Relaxed structures from a DFT study of an O vacancy holding one H in amorphous Ga-Zn oxide (Ga:Zn = 5:1)

They can include metastable forms and reference structures, such as a clean host or a free molecule. Learned potentials proposed many of the starting structures, and made any amorphous part.

A periodic cell (Ga60HO101Zn12, charge -1), relaxed in HSE06:
174
Lattice="12.8622 0 0 0 12.8622 0 0 0 12.8622" pbc="T T T"
O 2.607 2.184 0.102
O 12.245 6.553 0.082
O 9.631 8.355 0.059
O 10.494 1.087 0.267
O 2.124 5.71 0.332
O 7.992 5.639 0.439
O 7.776 1.241 0.499
O 6.761 8.43 0.46
O 4.974 6.182 0.587
Ga 2.478 9.906 0.562
Ga 8.227 7.378 0.833
O 1.069 8.693 0.806
Ga 9.915 9.983 1.009
O 0.401 0.313 1.089
O 3.781 8.712 1.108
O 5.838 11.234 1.27
O 2.795 11.577 1.272
O 10.497 4.696 1.357
O 0.361 3.948 1.472
Ga 3.531 5.637 1.53
Ga 12.183 5.484 1.637
Ga 11.531 0.634 1.709
O 4.541 1.086 1.798
Ga 6.717 9.751 1.815
O 8.433 10.403 2
Ga 7.46 1.815 2.192
O 3.308 3.898 2.336
Zn 12.804 8.506 2.324
O 11.021 9.308 2.31
Zn 4.472 12.045 2.336
Ga 1.562 12.453 2.392
O 10.766 12.064 2.474
O 6.177 3.105 2.597
O 8.601 7.672 2.592
Ga 1.54 3.273 2.66
Ga 10.325 3.47 2.737
O 0.623 10.909 2.817
Ga 4.473 2.55 2.868
O 8.559 3.17 2.918
O 11.359 1.97 2.997
O 12.713 6.619 2.971
Zn 4.095 8.312 3.021
O 3.246 6.522 3.117
O 7.641 0.359 3.244
O 1.788 1.54 3.156
O 5.995 8.756 3.169
Zn 8.968 11.765 3.34
O 6.017 5.911 3.356
Ga 7.208 4.367 3.622
Ga 11.78 10.866 3.592
Ga 7.175 7.359 3.826
Ga 9.669 8.739 3.804
O 2.405 12.129 4.083
O 1.201 4.26 4.238
O 10.886 4.416 4.225
O 5.109 11.909 4.19
O 0.042 9.147 4.286
O 3.342 9.566 4.281
O 8.238 5.688 4.419
Ga 1.642 10.246 4.406
O 10.179 10.433 4.429
Ga 2.251 5.782 4.455
Ga 2.699 0.945 4.693
O 4.181 2.037 4.669
O 10.653 7.441 4.734
Ga 6.671 12.649 4.703
Zn 11.34 1.235 4.871
Ga 12.527 7.381 4.86
O 8.126 8.523 4.939
O 12.244 12.336 4.935
Ga 5.206 5.653 5.02
Ga 9.897 5.801 5.04
O 6.114 4.063 5.161
Ga 12.456 4.213 5.191
O 1.512 7.192 5.271
Ga 4.73 10.384 5.269
O 7.9 11.394 5.263
O 9.716 0.644 5.7
O 3.532 5.202 5.705
O 5.591 7.248 5.768
Ga 7.068 9.753 5.816
O 6.638 1.173 5.92
Ga 5.487 2.6 5.996
O 12.383 2.601 6.035
O 12.353 5.787 6.042
Zn 9.882 11.602 6.015
O 1.769 0.924 6.276
O 1.331 10.608 6.277
Ga 0.601 12.317 6.29
Ga 8.361 1.295 6.729
O 8.125 3.069 6.849
O 3.965 11.162 6.826
O 9.962 5.556 6.885
Ga 1.456 7.553 7.097
O 12.512 8.042 7.075
O 3.036 8.511 7.102
H 6.451 12.065 7.106
Ga 0.891 2.262 7.212
Ga 4.619 7.605 7.234
O 10.7 10.386 7.222
O 4.702 3.196 7.542
Ga 3.403 4.768 7.543
Ga 11.386 6.625 7.584
O 7.826 9.428 7.586
Zn 12.525 10.076 7.628
Ga 9.143 4.176 7.739
O 2.013 3.583 7.848
Ga 2.638 10.229 7.761
O 12.84 12.194 7.978
Ga 5.249 11.829 8.058
O 1.966 6.171 8.178
Ga 9.562 9.467 8.221
O 8.714 0.413 8.347
O 4.632 6.005 8.257
O 10.02 7.703 8.613
O 4.491 0.444 8.824
O 5.182 8.479 8.76
O 1.156 9.472 8.764
O 10.205 3.15 8.869
O 0.602 1.797 8.964
O 8.202 5.221 8.983
Ga 4.824 2.201 9.131
O 12.086 5.783 9.082
Ga 6.787 9.311 9.11
O 3.535 10.803 9.341
Ga 9.744 1.452 9.436
O 6.331 11.03 9.442
Ga 0.076 0.021 9.686
Ga 1.818 2.99 9.7
Ga 0.974 6.035 9.702
Ga 8.817 6.829 9.711
O 6.513 2.517 9.841
O 9.383 10.461 9.802
Zn 7.982 11.99 9.824
Ga 5.33 6.848 9.863
Ga 7.077 4.248 10.043
Zn 11.205 4.423 10.004
O 7.285 7.769 10.035
O 11.27 0.825 10.3
O 3.467 2.589 10.259
Zn 3.425 12.628 10.328
O 12.472 11.16 10.456
O 1.22 4.472 10.615
Ga 0.649 9.487 10.554
Ga 3.812 9.514 10.611
O 5.875 5.37 10.76
O 1.084 7.48 10.839
O 1.595 0.062 10.883
Ga 10.812 10.58 10.942
O 8.697 1.104 10.957
O 4.21 7.699 11.084
O 11.705 8.921 11.143
O 9.875 6.211 11.166
O 8.061 3.78 11.572
O 2.203 9.868 11.565
Ga 7.231 2.114 11.735
O 10.762 3.708 11.671
O 4.704 0.105 11.848
Ga 11.35 1.992 11.785
O 5.081 9.951 11.821
O 7.578 11.812 11.806
O 0.245 2.313 11.893
Ga 10.97 7.49 11.983
Ga 5.842 11.541 12.305
Ga 1.333 0.965 12.451
O 5.692 2.866 12.54
Zn 1.387 3.897 12.547
Ga 9.42 4.731 12.494
Ga 8.971 12.846 12.519
Ga 1.177 7.163 12.646
O 10.172 11.264 12.552
Zn 6.161 4.849 12.706
Ga 5.017 8.019 12.783
Ga 4.358 1.635 12.855

A periodic cell (Ga60HO101Zn12, charge +1), relaxed in r2SCAN:
174
Lattice="12.8622 0 0 0 12.8622 0 0 0 12.8622" pbc="T T T"
O 9.628 8.37 0.014
Ga 4.396 1.591 0.06
O 12.258 6.551 0.111
Ga 4.991 7.699 0.068
O 2.655 2.184 0.169
O 10.579 1.136 0.264
O 6.698 8.35 0.433
O 8.014 5.622 0.531
O 2.114 5.75 0.503
Ga 2.486 9.916 0.523
O 7.833 1.161 0.558
O 4.959 5.97 0.728
Ga 8.243 7.385 0.791
O 1.052 8.753 0.806
Ga 9.91 9.993 0.984
O 5.688 11.059 1.036
O 0.443 0.374 1.108
O 3.791 8.68 1.069
O 2.803 11.571 1.248
O 10.52 4.716 1.419
O 0.374 3.923 1.512
Ga 11.582 0.693 1.73
Ga 3.502 5.517 1.693
Ga 12.221 5.493 1.693
Ga 6.678 9.717 1.765
O 4.58 1.016 1.854
O 8.365 10.483 1.875
Ga 7.48 1.787 2.232
Zn 12.78 8.531 2.347
O 10.992 9.343 2.329
Zn 4.504 11.969 2.289
O 10.801 12.086 2.414
Ga 1.606 12.48 2.401
O 3.288 3.818 2.467
O 8.617 7.765 2.549
O 6.177 3.073 2.618
Ga 1.491 3.232 2.761
Ga 10.324 3.483 2.79
O 0.62 10.972 2.84
Ga 4.489 2.47 2.95
O 11.389 1.997 3.049
O 8.559 3.149 2.978
O 12.783 6.651 3.013
Zn 4.046 8.322 2.974
O 5.966 8.711 3.15
O 1.767 1.502 3.242
Zn 9.009 11.857 3.172
O 7.658 0.342 3.345
O 6.053 5.928 3.311
O 3.406 6.403 3.364
Ga 11.75 10.905 3.615
Ga 7.193 4.352 3.665
Ga 7.252 7.326 3.746
Ga 9.639 8.804 3.826
O 5.284 11.722 4.074
O 2.542 12.095 4.054
O 1.14 4.264 4.31
O 10.86 4.426 4.288
O 12.822 9.238 4.314
O 3.315 9.523 4.265
O 8.246 5.702 4.399
Ga 1.634 10.288 4.387
O 10.024 10.561 4.372
Ga 2.088 5.831 4.588
O 4.214 1.963 4.745
O 10.616 7.49 4.736
Ga 2.715 0.892 4.764
Ga 4.928 5.643 4.76
Ga 6.698 12.597 4.798
Zn 11.304 1.258 4.911
O 8.065 8.53 4.949
O 12.197 12.354 4.944
Ga 12.471 7.492 4.976
O 5.953 4.11 5.11
Ga 9.892 5.834 5.073
Ga 4.743 10.332 5.218
Ga 12.401 4.212 5.286
O 1.458 7.32 5.343
H 5.452 8.062 5.368
O 9.649 0.663 5.664
O 7.755 11.416 5.74
O 3.427 5.248 5.796
O 5.383 7.199 5.834
Ga 7.077 9.691 6.026
O 6.536 1.065 6.106
Ga 5.514 2.628 6.066
O 12.367 2.589 6.114
O 12.323 5.816 6.094
Zn 9.769 11.623 6.059
O 1.753 0.901 6.326
O 1.334 10.663 6.257
Ga 0.522 12.342 6.318
Ga 8.335 1.321 6.746
O 4.016 11.269 6.71
O 8.022 3.105 6.799
O 9.908 5.593 6.918
O 3.041 8.602 7.043
O 12.418 8.095 7.075
Ga 1.4 7.702 7.209
O 10.588 10.331 7.192
Ga 0.925 2.288 7.256
Ga 4.49 7.609 7.449
O 4.714 3.28 7.601
Ga 3.395 4.801 7.616
Ga 11.361 6.624 7.647
Ga 9.038 4.212 7.732
O 7.706 9.134 7.745
Zn 12.409 10.112 7.725
Ga 2.596 10.31 7.668
O 1.999 3.626 7.966
O 12.769 12.144 8.001
O 2.001 6.283 8.213
Ga 9.466 9.406 8.232
Ga 4.945 11.761 8.225
O 8.8 0.498 8.356
O 4.66 6.03 8.386
O 10.022 7.681 8.701
O 1.162 9.402 8.707
O 4.479 0.539 8.755
O 6.575 11.245 8.778
O 10.16 3.255 8.875
O 5.055 8.585 8.914
O 0.644 1.741 8.986
O 8.117 5.244 9.011
O 12.132 5.8 9.13
Ga 4.846 2.274 9.166
O 3.517 10.888 9.233
Ga 6.677 9.465 9.384
Ga 9.812 1.544 9.456
Ga 1.024 6.044 9.744
Ga 8.754 6.845 9.746
Zn 8.063 12.091 9.711
Ga 0.08 12.858 9.711
Ga 1.769 2.967 9.821
O 9.344 10.436 9.804
O 6.533 2.514 9.887
Ga 5.424 6.852 10.003
Ga 7.079 4.248 10.139
Zn 11.084 4.558 10.05
O 7.21 7.76 10.128
O 11.315 0.847 10.316
O 3.42 2.38 10.313
Zn 3.382 0.122 10.352
O 12.496 11.095 10.412
Ga 0.712 9.445 10.546
Ga 3.936 9.502 10.504
O 1.413 4.544 10.704
O 1.57 0.003 10.947
O 5.854 5.328 10.899
O 1.153 7.499 10.89
Ga 10.818 10.524 10.909
O 8.81 1.222 11.001
O 5.598 10.117 11.026
O 11.736 8.882 11.128
O 9.858 6.181 11.18
O 4.294 7.72 11.221
O 2.358 9.869 11.5
O 7.639 11.939 11.645
O 10.816 3.747 11.715
O 8.068 3.778 11.667
O 4.726 0.108 11.831
Ga 11.437 2.043 11.781
Ga 7.284 2.07 11.784
O 0.358 2.375 11.801
Ga 10.984 7.465 11.974
Ga 5.928 11.563 12.143
Ga 9.08 0.01 12.482
Ga 1.368 0.992 12.477
O 10.205 11.265 12.517
O 5.745 2.795 12.603
Zn 1.437 3.928 12.625
Ga 9.45 4.712 12.576
Ga 1.185 7.178 12.705
Zn 6.24 4.727 12.826

A periodic cell (Ga60HO101Zn12, charge +1), relaxed in HSE06:
174
Lattice="12.8622 0 0 0 12.8622 0 0 0 12.8622" pbc="T T T"
O 9.636 8.375 0.023
Ga 4.392 1.591 0.059
O 2.654 2.183 0.141
O 12.254 6.559 0.113
Ga 4.997 7.694 0.073
O 10.587 1.116 0.271
O 6.703 8.346 0.432
O 8.027 5.638 0.529
O 2.124 5.751 0.486
Ga 2.494 9.903 0.53
O 7.844 1.173 0.57
O 4.962 5.968 0.728
Ga 8.252 7.394 0.792
O 1.07 8.738 0.811
Ga 9.906 9.997 0.989
O 5.71 11.062 1.023
O 0.452 0.363 1.124
O 3.805 8.679 1.073
O 2.808 11.543 1.278
O 10.526 4.702 1.41
O 0.387 3.948 1.525
Ga 11.589 0.687 1.735
Ga 3.5 5.514 1.683
Ga 12.212 5.497 1.688
Ga 6.681 9.711 1.756
O 4.563 1.024 1.851
O 8.363 10.476 1.877
Ga 7.493 1.785 2.246
Zn 12.775 8.548 2.338
O 10.988 9.354 2.33
Zn 4.527 11.973 2.274
O 10.808 12.088 2.427
Ga 1.609 12.462 2.409
O 3.293 3.816 2.458
O 8.62 7.771 2.548
O 6.184 3.055 2.644
Ga 1.498 3.237 2.761
Ga 10.326 3.484 2.789
Ga 4.489 2.47 2.948
O 0.617 10.964 2.856
O 11.377 1.993 3.046
O 8.562 3.154 2.979
O 12.752 6.663 3.004
Zn 4.05 8.322 2.983
O 5.973 8.709 3.14
O 1.772 1.511 3.239
Zn 9.011 11.846 3.169
O 6.062 5.927 3.328
O 7.663 0.337 3.35
O 3.41 6.397 3.35
Ga 11.749 10.906 3.624
Ga 7.201 4.349 3.674
Ga 7.259 7.329 3.739
Ga 9.643 8.8 3.83
O 5.273 11.736 4.085
O 2.514 12.103 4.074
O 1.145 4.27 4.306
O 10.864 4.43 4.281
O 12.828 9.226 4.314
O 3.309 9.527 4.271
O 8.255 5.702 4.391
Ga 1.627 10.286 4.399
O 10.029 10.553 4.375
Ga 2.118 5.815 4.58
O 4.207 1.967 4.741
O 10.614 7.488 4.737
Ga 2.703 0.903 4.76
Ga 4.956 5.641 4.779
Ga 6.7 12.593 4.799
Zn 11.304 1.254 4.916
Ga 12.473 7.468 4.932
O 8.061 8.528 4.943
O 12.197 12.348 4.959
O 5.968 4.106 5.119
Ga 9.895 5.833 5.073
Ga 4.729 10.341 5.222
Ga 12.404 4.219 5.276
O 1.454 7.288 5.324
H 5.469 8.059 5.385
O 9.655 0.662 5.689
O 7.755 11.411 5.732
O 3.447 5.242 5.791
O 5.375 7.202 5.846
Ga 7.081 9.69 6.023
O 6.544 1.071 6.093
Ga 5.512 2.62 6.053
O 12.373 2.603 6.108
O 12.311 5.821 6.08
Zn 9.771 11.615 6.06
O 1.741 0.909 6.319
O 1.327 10.659 6.266
Ga 0.528 12.34 6.324
O 4.001 11.241 6.728
Ga 8.336 1.323 6.75
O 8.035 3.103 6.801
O 9.911 5.592 6.915
O 12.431 8.084 7.083
O 3.014 8.578 7.058
Ga 1.39 7.656 7.177
O 10.588 10.336 7.213
Ga 0.917 2.288 7.254
Ga 4.475 7.606 7.452
O 4.725 3.267 7.594
Ga 3.409 4.79 7.608
Ga 11.361 6.628 7.641
Ga 9.042 4.214 7.729
O 7.715 9.138 7.74
Zn 12.416 10.107 7.715
Ga 2.577 10.286 7.684
O 2.016 3.616 7.939
O 12.782 12.155 8.008
O 1.992 6.263 8.207
Ga 9.468 9.404 8.241
Ga 4.923 11.739 8.238
O 8.779 0.516 8.372
O 4.648 6.027 8.384
O 10.017 7.678 8.696
O 1.148 9.427 8.729
O 4.493 0.524 8.767
O 6.56 11.222 8.762
O 10.162 3.25 8.858
O 5.05 8.57 8.912
O 0.647 1.762 8.988
O 8.129 5.234 9.018
O 12.129 5.802 9.123
Ga 4.867 2.26 9.154
O 3.512 10.864 9.238
Ga 6.669 9.448 9.365
Ga 9.806 1.551 9.46
Ga 0.074 0.008 9.714
Ga 1.017 6.046 9.741
Ga 8.755 6.841 9.742
Zn 8.05 12.071 9.682
Ga 1.797 2.982 9.784
O 9.349 10.435 9.809
O 6.537 2.517 9.893
Zn 11.092 4.54 10.032
Ga 5.421 6.852 9.999
Ga 7.077 4.248 10.137
O 7.208 7.752 10.108
O 11.316 0.868 10.307
O 3.433 2.387 10.284
Zn 3.376 0.152 10.362
O 12.49 11.115 10.438
Ga 3.939 9.504 10.518
Ga 0.709 9.464 10.555
O 1.4 4.532 10.683
O 1.559 0.032 10.946
O 5.85 5.328 10.883
O 1.143 7.495 10.889
Ga 10.816 10.535 10.919
O 8.845 1.278 11.03
O 5.603 10.122 11.019
O 11.737 8.897 11.14
O 9.856 6.201 11.183
O 4.31 7.728 11.225
O 2.36 9.862 11.511
O 7.615 12.015 11.613
O 10.788 3.748 11.698
O 8.042 3.803 11.682
O 4.706 0.1 11.845
Ga 11.407 2.045 11.787
Ga 7.294 2.081 11.797
O 0.317 2.378 11.856
Ga 10.986 7.476 11.973
Ga 5.927 11.57 12.128
Ga 9.076 0.027 12.477
Ga 1.346 1.002 12.483
O 10.169 11.265 12.515
O 5.746 2.786 12.605
Zn 1.43 3.924 12.615
Ga 9.448 4.726 12.567
Ga 1.181 7.173 12.7
Zn 6.245 4.732 12.809

A periodic cell (Ga60HO101Zn12, charge +1), relaxed in r2SCAN:
174
Lattice="12.8622 0 0 0 12.8622 0 0 0 12.8622" pbc="T T T"
Ga 4.994 7.692 0.034
Ga 4.384 1.604 0.054
O 12.256 6.547 0.098
O 9.632 8.361 0.051
O 2.639 2.176 0.152
O 10.559 1.128 0.265
O 2.144 5.708 0.369
O 6.713 8.33 0.418
O 7.806 1.146 0.536
O 8.012 5.616 0.545
Ga 2.512 9.91 0.5
O 4.989 5.985 0.735
Ga 8.258 7.367 0.837
O 1.11 8.711 0.803
Ga 9.959 10.012 0.973
O 5.714 11.151 0.975
O 0.444 0.34 1.088
O 3.876 8.747 1.053
O 2.819 11.565 1.237
O 10.507 4.697 1.396
O 0.376 3.944 1.51
Ga 3.484 5.51 1.622
Ga 6.732 9.795 1.565
Ga 11.586 0.664 1.706
Ga 12.193 5.49 1.679
O 4.584 1.025 1.847
O 8.399 10.492 1.846
Ga 7.467 1.765 2.215
Zn 12.802 8.526 2.319
O 11.006 9.326 2.321
Zn 4.508 11.975 2.285
O 3.296 3.822 2.43
O 10.811 12.044 2.374
Ga 1.612 12.468 2.383
O 6.181 3.075 2.609
O 8.572 7.74 2.598
Ga 1.506 3.239 2.737
Ga 10.332 3.449 2.757
O 0.632 10.952 2.823
Ga 4.489 2.487 2.939
O 11.388 1.96 3.025
O 8.567 3.114 2.957
O 12.711 6.659 2.995
Zn 3.939 8.306 2.963
O 5.976 8.831 3.042
O 3.219 6.511 3.145
O 1.769 1.504 3.217
Zn 9.03 11.869 3.169
O 7.647 0.318 3.331
O 6.035 5.939 3.432
Ga 11.762 10.884 3.603
Ga 7.212 4.316 3.655
Ga 9.638 8.8 3.814
H 6.086 9.389 3.833
Ga 7.309 7.224 3.901
O 2.55 12.095 4.036
O 5.301 11.662 4.056
O 10.902 4.394 4.237
O 1.206 4.269 4.3
O 12.842 9.213 4.298
O 3.321 9.529 4.275
O 8.306 5.635 4.418
Ga 1.632 10.282 4.379
O 10.03 10.556 4.351
Ga 2.221 5.822 4.527
Ga 2.706 0.896 4.741
O 4.216 1.96 4.733
O 10.604 7.499 4.746
Ga 6.706 12.555 4.795
Zn 11.311 1.244 4.896
Ga 12.488 7.448 4.912
O 8.028 8.594 4.916
O 12.214 12.34 4.915
Ga 5.218 5.66 5.106
Ga 9.976 5.797 5.074
O 6.084 4.026 5.166
Ga 12.455 4.206 5.234
O 1.471 7.247 5.316
Ga 4.691 10.344 5.297
O 9.653 0.63 5.634
O 3.524 5.255 5.76
O 7.754 11.385 5.752
O 5.63 7.255 5.864
O 12.254 5.809 6.029
O 6.541 1.02 6.109
Ga 5.506 2.568 6.076
O 12.382 2.586 6.069
Ga 7.018 9.665 6.073
Zn 9.758 11.59 6.05
O 1.329 10.644 6.248
O 1.752 0.884 6.306
Ga 0.522 12.325 6.306
Ga 8.351 1.284 6.734
O 3.965 11.314 6.724
O 8.06 3.06 6.833
O 9.898 5.593 6.922
O 3.074 8.589 7.044
O 12.46 8.07 7.068
Ga 0.924 2.276 7.223
Ga 1.445 7.667 7.154
O 10.596 10.302 7.17
Ga 4.635 7.661 7.323
O 4.725 3.29 7.587
Ga 3.384 4.843 7.599
Ga 11.358 6.634 7.627
Ga 9.064 4.195 7.735
Zn 12.422 10.077 7.688
Ga 2.585 10.286 7.68
O 7.704 9.121 7.753
O 2.017 3.61 7.906
O 12.753 12.136 7.982
O 1.979 6.239 8.176
Ga 9.468 9.394 8.217
Ga 4.933 11.768 8.232
O 8.826 0.47 8.345
O 4.647 6.066 8.344
O 4.477 0.557 8.734
O 10.025 7.678 8.696
O 1.167 9.415 8.707
O 6.562 11.236 8.768
O 10.196 3.239 8.865
O 5.057 8.596 8.893
O 0.637 1.744 8.958
O 8.131 5.231 9.005
O 12.118 5.798 9.103
Ga 4.846 2.291 9.153
O 3.516 10.895 9.234
Ga 9.815 1.538 9.444
Ga 6.672 9.454 9.39
Ga 1.004 6.045 9.712
Ga 8.749 6.84 9.736
Zn 8.076 12.068 9.666
Ga 0.071 12.856 9.689
Ga 1.774 2.982 9.756
O 9.347 10.425 9.786
O 6.53 2.515 9.881
Zn 11.108 4.546 10.043
Ga 5.392 6.847 9.95
Ga 7.065 4.256 10.117
O 7.202 7.747 10.122
Zn 3.358 0.159 10.318
O 11.311 0.832 10.31
O 3.411 2.402 10.288
O 12.499 11.096 10.405
Ga 0.711 9.45 10.536
Ga 3.935 9.495 10.48
O 1.352 4.524 10.653
O 1.558 0.011 10.922
O 5.828 5.329 10.866
O 1.139 7.498 10.856
Ga 10.82 10.528 10.887
O 8.822 1.26 11
O 5.594 10.114 11.028
O 11.732 8.889 11.144
O 9.849 6.188 11.18
O 4.285 7.717 11.198
O 2.359 9.864 11.486
O 7.639 11.953 11.593
O 10.793 3.741 11.698
O 8.037 3.8 11.663
O 4.71 0.149 11.786
Ga 11.406 2.034 11.774
Ga 7.273 2.082 11.769
O 0.321 2.364 11.827
Ga 10.973 7.468 11.975
Ga 5.911 11.618 12.064
Ga 9.069 0.016 12.455
Ga 1.353 0.986 12.459
O 10.199 11.27 12.488
O 5.733 2.804 12.595
Zn 1.407 3.913 12.586
Ga 9.437 4.716 12.559
Ga 1.184 7.152 12.666
Zn 6.241 4.735 12.796

A periodic cell (Ga60HO101Zn12, charge +1), relaxed in HSE06:
174
Lattice="12.8622 0 0 0 12.8622 0 0 0 12.8622" pbc="T T T"
Ga 4.38 1.608 0.049
Ga 4.999 7.691 0.042
O 2.638 2.178 0.122
O 12.251 6.556 0.097
O 9.64 8.37 0.055
O 10.566 1.11 0.269
O 2.149 5.712 0.348
O 6.717 8.333 0.418
O 7.818 1.159 0.548
O 8.025 5.632 0.54
Ga 2.518 9.9 0.504
O 4.99 5.986 0.738
Ga 8.265 7.379 0.83
O 1.122 8.701 0.803
Ga 9.954 10.017 0.976
O 5.734 11.155 0.96
O 0.452 0.332 1.102
O 3.884 8.747 1.056
O 2.821 11.541 1.261
O 10.514 4.682 1.386
O 0.392 3.969 1.522
Ga 3.476 5.51 1.608
Ga 6.731 9.793 1.563
Ga 11.591 0.658 1.708
Ga 12.187 5.493 1.671
O 4.566 1.035 1.84
O 8.396 10.482 1.85
Ga 7.479 1.763 2.23
Zn 12.797 8.542 2.309
O 11.003 9.337 2.32
Zn 4.528 11.983 2.265
O 3.3 3.824 2.419
O 10.816 12.045 2.382
Ga 1.613 12.45 2.389
O 6.188 3.054 2.645
O 8.584 7.74 2.591
Ga 1.514 3.247 2.737
Ga 10.333 3.449 2.754
O 0.628 10.943 2.834
Ga 4.486 2.487 2.935
O 11.375 1.954 3.02
O 8.571 3.116 2.96
O 12.687 6.67 2.98
Zn 3.942 8.307 2.97
O 5.975 8.841 3.035
O 3.211 6.51 3.126
O 1.776 1.514 3.211
Zn 9.032 11.856 3.166
O 7.652 0.312 3.336
O 6.05 5.937 3.467
Ga 11.761 10.888 3.609
Ga 7.22 4.303 3.678
Ga 9.645 8.798 3.812
H 6.111 9.372 3.834
Ga 7.343 7.207 3.89
O 5.283 11.688 4.064
O 2.518 12.102 4.053
O 10.913 4.395 4.227
O 1.218 4.274 4.3
O 12.849 9.201 4.298
O 3.311 9.532 4.279
O 8.328 5.626 4.412
Ga 1.624 10.281 4.39
O 10.037 10.548 4.353
Ga 2.253 5.809 4.52
Ga 2.694 0.906 4.735
O 4.206 1.966 4.728
O 10.604 7.498 4.741
Ga 6.707 12.551 4.796
Zn 11.31 1.238 4.898
Ga 12.489 7.43 4.872
O 8.025 8.588 4.901
O 12.218 12.336 4.924
Ga 5.259 5.664 5.149
Ga 9.995 5.793 5.079
O 6.105 4.025 5.191
Ga 12.464 4.21 5.222
O 1.463 7.211 5.303
Ga 4.682 10.354 5.287
O 9.659 0.624 5.655
O 7.75 11.373 5.739
O 3.55 5.261 5.76
O 5.638 7.256 5.909
O 12.232 5.812 6.009
Zn 9.753 11.578 6.05
O 6.55 1.027 6.095
Ga 5.498 2.559 6.064
O 12.388 2.599 6.063
Ga 7.018 9.653 6.066
O 1.742 0.891 6.299
O 1.322 10.642 6.256
Ga 0.527 12.324 6.311
Ga 8.354 1.288 6.734
O 3.956 11.282 6.738
O 8.085 3.06 6.826
O 9.9 5.596 6.923
Ga 1.435 7.625 7.128
O 12.471 8.057 7.08
O 3.046 8.565 7.059
Ga 0.916 2.274 7.221
O 10.592 10.303 7.19
Ga 4.612 7.652 7.339
O 4.731 3.274 7.581
Ga 3.392 4.833 7.593
Ga 11.357 6.639 7.627
Ga 9.069 4.197 7.734
O 7.708 9.124 7.747
Zn 12.425 10.074 7.678
Ga 2.569 10.264 7.691
O 2.03 3.6 7.883
O 12.76 12.151 7.986
O 1.97 6.218 8.171
Ga 9.466 9.391 8.227
Ga 4.913 11.747 8.244
O 8.806 0.488 8.359
O 4.629 6.059 8.357
O 4.489 0.541 8.746
O 10.017 7.675 8.694
O 1.149 9.443 8.727
O 10.2 3.234 8.849
O 6.547 11.214 8.754
O 5.046 8.585 8.898
O 0.64 1.761 8.958
O 8.141 5.22 9.014
Ga 4.864 2.276 9.143
O 12.116 5.8 9.098
O 3.509 10.873 9.237
Ga 9.81 1.544 9.447
Ga 6.661 9.439 9.372
Zn 8.062 12.05 9.64
Ga 0.064 0.005 9.691
Ga 1.797 2.993 9.725
Ga 0.999 6.046 9.71
Ga 8.749 6.835 9.734
O 9.35 10.425 9.79
O 6.532 2.519 9.89
Zn 11.123 4.522 10.022
Ga 5.387 6.846 9.955
Ga 7.064 4.256 10.121
O 7.197 7.74 10.101
Zn 3.352 0.183 10.328
O 11.312 0.854 10.302
O 3.423 2.408 10.262
O 12.49 11.115 10.427
Ga 0.706 9.47 10.543
Ga 3.938 9.497 10.492
O 1.339 4.511 10.634
O 1.547 0.038 10.921
O 5.829 5.331 10.86
O 1.128 7.496 10.853
Ga 10.817 10.538 10.895
O 8.853 1.31 11.026
O 5.598 10.121 11.02
O 9.844 6.209 11.185
O 4.3 7.726 11.207
O 11.733 8.904 11.153
O 2.36 9.857 11.495
O 7.617 12.025 11.562
O 10.773 3.745 11.682
O 8.021 3.819 11.677
O 4.692 0.143 11.798
Ga 11.378 2.038 11.779
Ga 7.284 2.093 11.783
O 0.283 2.367 11.878
Ga 10.973 7.479 11.972
Ga 5.909 11.626 12.051
Ga 9.065 0.033 12.45
Ga 1.333 0.996 12.465
Ga 9.438 4.731 12.548
O 10.165 11.271 12.486
O 5.737 2.798 12.601
Zn 1.403 3.911 12.576
Ga 1.179 7.151 12.659
Zn 6.245 4.742 12.787
